Relaxed structures from a DFT study of interstitial F in amorphous In-Ga-Zn oxide (In:Ga:Zn = 1:3:2)

They can include metastable forms and reference structures, such as a clean host or a free molecule. Learned potentials proposed many of the starting structures, and made any amorphous part.

A periodic cell (FGa36In12O96Zn24, charge -1), relaxed in r2SCAN:
169
Lattice="12.9185 0 0 0 12.9185 0 0 0 12.9185" pbc="T T T"
O 2.447 2.278 0.023
O 10.749 11.899 0.228
Ga 10.377 4.854 0.321
O 2.099 5.182 0.358
Zn 4.8 8.789 0.472
O 6.661 3.133 0.636
Zn 6.472 1.292 0.677
Zn 7.532 6.385 0.726
O 4.746 10.902 0.676
O 7.138 12.339 0.674
Ga 11.071 1.757 0.911
O 1.355 7.919 0.956
O 11.41 3.561 1.192
O 11.489 8.093 1.159
O 0.614 10.829 1.213
In 2.692 11.32 1.166
O 5.503 5.598 1.378
O 8.62 9.83 1.399
In 9.032 12.049 1.393
O 12.562 0.792 1.494
O 9.176 5.546 1.471
Ga 12.11 11.933 1.457
Zn 1.461 1.594 1.652
O 9.677 1.142 1.928
Ga 5.779 11.959 1.934
Ga 5.627 3.913 1.994
Ga 12.896 7.345 2.07
Zn 10.32 9.157 2.246
O 2.589 0.148 2.294
O 4.666 8.386 2.328
In 2.248 4.776 2.405
O 7.293 7.363 2.369
O 5.948 0.812 2.585
O 1.005 3.146 2.716
O 3.961 3.365 2.678
O 0.121 5.641 2.68
Ga 12.269 3.956 2.811
Ga 5.378 6.782 2.787
Zn 7.217 9.193 2.817
O 2.602 10.207 2.947
O 11.394 10.811 2.857
Zn 8.972 6.487 3.16
Zn 2.811 8.203 3.189
O 6.019 10.714 3.234
O 3.249 6.264 3.401
Zn 0.619 10.28 3.386
O 8.693 11.72 3.436
O 6.683 3.666 3.502
O 0.535 8.343 3.543
Zn 9.977 1.725 3.817
O 9.937 8.08 3.814
Ga 6.696 1.834 3.943
O 11.002 3.442 4.044
Zn 4.229 10.298 4.125
Ga 2.423 12.694 4.096
Ga 10.32 11.541 4.214
Ga 3.733 2.641 4.379
O 5.913 6.343 4.489
O 11.089 0.213 4.582
O 0.795 11.897 4.553
Zn 7.304 11.186 4.669
O 2.362 1.465 4.823
O 8.284 1.633 4.762
O 8.79 5.347 4.76
O 3.936 12.03 4.831
O 7.463 9.16 4.942
Ga 6.997 4.905 4.955
O 3.881 8.653 5.026
Zn 12.826 7.403 5.099
O 5.301 1.915 5.193
Zn 3.24 5.74 5.344
Ga 10.434 4.674 5.362
Ga 9.255 8.743 5.376
O 3.078 3.86 5.58
O 11.781 5.878 5.639
Ga 12.592 12.907 5.613
O 9.959 10.476 5.667
In 5.755 8.075 5.865
O 1.528 6.629 6.051
O 6.735 12.256 6.106
Zn 4.77 0.116 6.182
Zn 8.002 0.856 6.505
O 12.756 1.544 6.493
O 6.266 4.295 6.498
O 12.556 8.83 6.463
In 1.853 2.412 6.696
O 4.21 6.681 6.789
In 2.708 8.155 6.812
O 10.31 3.852 7.01
Zn 0.261 5.442 7.02
O 9.581 7.887 6.965
O 2.274 10.213 7.015
O 9.746 0.373 7.141
Ga 5.446 2.768 7.123
O 6.932 6.938 7.131
O 3.894 1.616 7.314
O 12.457 11.788 7.275
O 5.498 9.663 7.367
Ga 0.499 10.166 7.365
Ga 6.414 11.236 7.643
In 10.121 11.346 7.599
In 10.877 2 7.65
O 6.833 1.703 7.846
O 0.826 3.822 7.804
In 11.446 7.961 8.038
In 5.509 5.761 8.102
O 4.851 12.222 8.132
Ga 8.29 7.41 8.2
O 8.082 11.11 8.369
O 4.864 3.849 8.621
Zn 10.496 5.039 8.584
O 12.218 6.171 8.579
In 3.846 10.354 8.62
O 1.66 1.387 8.704
O 10.667 9.734 8.711
Zn 0.212 0.079 8.753
Ga 3.413 0.604 8.838
O 2.999 8.433 8.952
O 8.864 5.878 9.085
O 0.264 9.397 9.14
O 12.026 1.581 9.352
O 9.312 2.182 9.432
Ga 0.405 2.961 9.384
Ga 7.57 1.654 9.533
O 2.617 11.89 9.456
O 7.8 8.337 9.735
O 11.52 4.022 9.94
O 5.428 6.842 9.916
Ga 1.61 8.496 10.112
Ga 8.486 11.553 10.115
O 10.287 11.809 10.064
Ga 11.673 10.282 10.152
Ga 4.887 3.161 10.287
F 10.748 7.515 10.257
O 5.267 10.21 10.321
O 7.31 0.045 10.424
O 3.923 1.571 10.36
Ga 6.073 8.518 10.389
O 12.816 11.85 10.48
Zn 12.661 5.582 10.598
O 6.698 2.876 10.681
Ga 10.407 2.816 10.75
O 1.118 3.953 10.751
Zn 8.438 6.678 10.779
Ga 1.651 11.467 10.943
O 1.125 6.995 11.046
Zn 11.254 12.786 11.401
O 4.154 4.273 11.52
O 1.838 9.743 11.513
O 7.923 10.68 11.602
Zn 5.056 6.051 11.699
O 11.743 9.371 11.747
In 5.977 11.672 11.731
O 7.081 5.632 11.905
O 11.02 1.629 12.005
O 9.335 3.821 12.003
Ga 2.394 3.872 12.026
Ga 3.417 1.003 12.085
Ga 7.484 3.854 12.055
Ga 10.975 7.722 12.209
O 11.516 5.939 12.279
O 3.868 7.45 12.33
O 6.425 8.49 12.318
O 2.333 12.452 12.308
O 9.114 7.687 12.359
O 5.066 0.473 12.556
Ga 2.175 6.899 12.59
Ga 8.115 9.195 12.633
Zn 0.386 9.356 12.886

A periodic cell (FGa36In12O96Zn24, charge -1), relaxed in HSE06:
169
Lattice="12.9185 0 0 0 12.9185 0 0 0 12.9185" pbc="T T T"
O 2.457 2.267 0.006
O 10.749 11.908 0.244
Ga 10.377 4.846 0.318
O 2.112 5.172 0.355
Zn 4.793 8.783 0.47
O 6.642 3.131 0.641
Zn 6.438 1.287 0.681
Zn 7.566 6.386 0.716
O 4.736 10.912 0.688
O 7.142 12.335 0.674
Ga 11.071 1.748 0.901
O 1.336 7.902 0.937
O 11.399 3.551 1.188
O 11.481 8.082 1.156
O 0.621 10.835 1.209
In 2.691 11.332 1.179
O 5.545 5.604 1.405
O 8.638 9.844 1.379
In 9.032 12.058 1.393
O 12.563 0.79 1.48
O 9.192 5.551 1.473
Ga 12.116 11.933 1.46
Zn 1.46 1.598 1.64
O 9.689 1.132 1.926
Ga 5.793 11.942 1.931
Ga 5.626 3.921 2.01
Ga 12.891 7.342 2.067
Zn 10.34 9.168 2.243
O 2.576 0.146 2.302
O 4.661 8.36 2.322
In 2.234 4.781 2.4
O 7.326 7.397 2.352
O 5.95 0.795 2.585
O 1.003 3.153 2.702
O 3.961 3.383 2.695
O 0.099 5.633 2.651
Ga 12.265 3.95 2.8
Ga 5.48 6.819 2.775
Zn 7.303 9.227 2.839
O 2.608 10.185 2.933
O 11.401 10.821 2.858
Zn 8.987 6.484 3.167
Zn 2.841 8.181 3.201
O 6.027 10.708 3.234
O 3.175 6.247 3.438
Zn 0.637 10.271 3.385
O 8.702 11.688 3.426
O 6.684 3.661 3.51
O 0.503 8.338 3.541
Zn 9.976 1.719 3.817
O 9.904 8.107 3.813
Ga 6.686 1.831 3.94
O 11.006 3.436 4.037
Zn 4.224 10.305 4.119
Ga 2.419 12.712 4.105
Ga 10.325 11.537 4.212
Ga 3.729 2.659 4.394
O 5.951 6.362 4.482
O 0.798 11.904 4.549
O 11.086 0.202 4.596
O 8.272 1.606 4.748
Zn 7.3 11.2 4.673
O 2.365 1.476 4.832
O 8.8 5.33 4.758
O 3.921 12.032 4.836
Ga 7.003 4.904 4.957
O 3.901 8.663 5.041
O 7.463 9.172 4.96
Zn 12.835 7.408 5.118
O 5.296 1.92 5.188
Ga 10.446 4.66 5.361
Zn 3.195 5.738 5.362
Ga 9.253 8.758 5.388
O 3.068 3.855 5.605
O 11.791 5.862 5.628
Ga 12.593 12.899 5.616
O 9.955 10.487 5.672
In 5.759 8.077 5.87
O 1.521 6.658 6.104
O 6.734 12.258 6.117
Zn 4.771 0.122 6.178
Zn 8.007 0.862 6.509
O 12.759 1.535 6.491
O 6.26 4.3 6.49
O 12.526 8.835 6.47
In 1.851 2.41 6.703
O 4.213 6.681 6.784
In 2.734 8.162 6.824
O 10.321 3.833 7.005
Zn 0.249 5.447 7.039
O 9.57 7.899 6.974
O 2.261 10.196 7.029
Ga 5.453 2.775 7.129
O 6.918 6.944 7.14
O 9.751 0.376 7.161
O 3.907 1.623 7.316
O 12.468 11.784 7.271
O 5.495 9.668 7.375
Ga 0.488 10.153 7.371
In 10.891 1.992 7.647
Ga 6.411 11.237 7.647
In 10.116 11.35 7.596
O 6.842 1.718 7.849
O 0.821 3.816 7.805
In 11.432 7.968 8.039
In 5.498 5.769 8.097
O 4.845 12.219 8.129
Ga 8.281 7.405 8.2
O 8.083 11.117 8.368
O 4.888 3.86 8.625
Zn 10.48 5.023 8.584
O 12.183 6.18 8.58
In 3.846 10.361 8.621
Zn 0.22 0.077 8.749
O 1.67 1.382 8.684
O 10.693 9.756 8.695
Ga 3.418 0.605 8.831
O 3.007 8.449 8.955
O 8.856 5.881 9.081
O 0.266 9.386 9.141
O 12.036 1.582 9.337
O 9.31 2.183 9.44
Ga 0.399 2.963 9.382
Ga 7.571 1.658 9.538
O 2.626 11.892 9.462
O 7.79 8.336 9.727
O 11.512 4.013 9.943
O 5.432 6.852 9.905
Ga 1.614 8.491 10.108
Ga 8.487 11.556 10.112
O 10.286 11.791 10.081
Ga 11.68 10.278 10.154
Ga 4.886 3.158 10.282
F 10.724 7.542 10.257
O 5.268 10.22 10.322
O 7.314 0.045 10.415
O 3.918 1.575 10.352
Ga 6.07 8.529 10.386
O 12.822 11.844 10.477
Zn 12.654 5.579 10.598
O 6.691 2.868 10.69
Ga 10.396 2.818 10.757
O 1.112 3.939 10.755
Zn 8.418 6.681 10.773
Ga 1.655 11.462 10.941
O 1.141 6.984 11.031
Zn 11.253 12.776 11.407
O 4.143 4.273 11.5
O 1.832 9.739 11.501
O 7.909 10.678 11.589
Zn 5.048 6.053 11.674
O 11.745 9.366 11.746
In 5.984 11.673 11.723
O 7.077 5.623 11.904
O 11.011 1.624 11.999
O 9.323 3.812 12.014
Ga 2.393 3.865 12.021
Ga 3.418 0.99 12.068
Ga 7.472 3.847 12.064
Ga 10.96 7.726 12.212
O 11.49 5.942 12.264
O 3.861 7.439 12.333
O 6.419 8.503 12.312
O 2.344 12.438 12.307
O 9.1 7.694 12.358
O 5.07 0.461 12.524
Ga 2.17 6.888 12.585
Ga 8.107 9.204 12.628
Zn 0.392 9.357 12.882
